Crystal record: Tl2Ti2O7 (C2/m)

This crystal was built from In2Ti2O7 (C2/m; itself a constructed crystal) by replacing In by Tl.

How was it computed?
r2SCAN: meta-GGA DFT (our DFT code), gave the structure
HSE06: hybrid DFT (VASP), at the r2SCAN geometry
PBEsol: plane-wave DFT (our DFT code), relaxed for itself
SevenNet-0: machine-learned potential, relaxed for itself

Computing times, on virtual CPUs of a shared AMD EPYC server
Method | k-points | One run
r2SCAN (our DFT code) | 5×5×5 | 43 s on 1 CPU
PBEsol (our DFT code) | 5×5×5 | 25 s on 1 CPU
r2SCAN+D3(BJ)-ATM (our DFT code) | 5×5×5 | 29 s on 1 CPU
DD-RSH-CAM (VASP) | 3×3×3 | not given
HSE06 (VASP) | 3×3×3 | not given
SevenNet-0 | n/a | under 1 s on 1 CPU
PBEsol+DMFT (w2dynamics) | 6×6×6 | not given
One run is the wall time to compute the 11-atom cell from scratch, at fixed geometry with those k-points, plus any analysis of its bands, orbitals and charges, which differs between methods. One run of DD-RSH-CAM (VASP) leaves out the run for its permittivity. DMFT's k-points and times are for primitive cells, which can have fewer atoms, and one run covers its bands and all the iterations of its loop.

Spin-orbit coupling is left out of the properties listed below, though the crystal holds Tl.

Where are the atoms?
The crystal is monoclinic, C2/m (No. 12), with a = 6.657 Å, b = 9.316 Å, c = 5.272 Å, β = 100.8°. Its sites are O 2c (0, 0, 1/2), 4i (0.572, 0, 0.281), 8j (0.235, 0.166, 0.213); Ti 4i (0.247, 0, 0.404); Tl 4g (0, 0.309, 0). Ti has 5 O at 1.81 to 2.37 Å; Tl has 6 O at 2.20 to 2.31 Å.

What is known of its stability?
At 0 K, r2SCAN finds no imaginary vibration at the zone centre.

What does the calculation predict?
Property | r2SCAN | HSE06 | PBEsol | SevenNet-0
Band gap (eV) | 2.19 | 3.17 | 1.76 | n/a
Formation energy (eV/atom) | −2.120 | n/a | −1.982 | −1.984
Volume per atom (Å³) | 14.60 | n/a | 14.56 | 15.08
Mean static permittivity | 16.9 | n/a | 17.1 | n/a
Bulk modulus (GPa) | n/a | n/a | 114 | 91
Harmonic-mean electron mass (m_e) | 0.775 | n/a | 0.755 | n/a
Harmonic-mean hole mass (m_e) | 1.43 | n/a | 1.36 | n/a
Long-wavelength refractive index | 2.22 | n/a | 2.33 | n/a

In r2SCAN the gap is indirect; the valence edge is mainly O p. The hybrid DD-RSH-CAM in the program VASP disagrees on the band gap, giving 4.06 eV. Dynamical mean-field theory (PBEsol+DMFT in w2dynamics; U = 4.6 eV and J = 0.57 eV on Ti d; a static U of 8 eV on O p) describes the paramagnet at 600 K. Such results depend on U and J, and a gap is typically 0.6 eV off. The paramagnet is an insulator, whose states are 3% Ti d just below the gap and 38% just above. It has a gap of about 3.3 eV and no large unscreened d moment.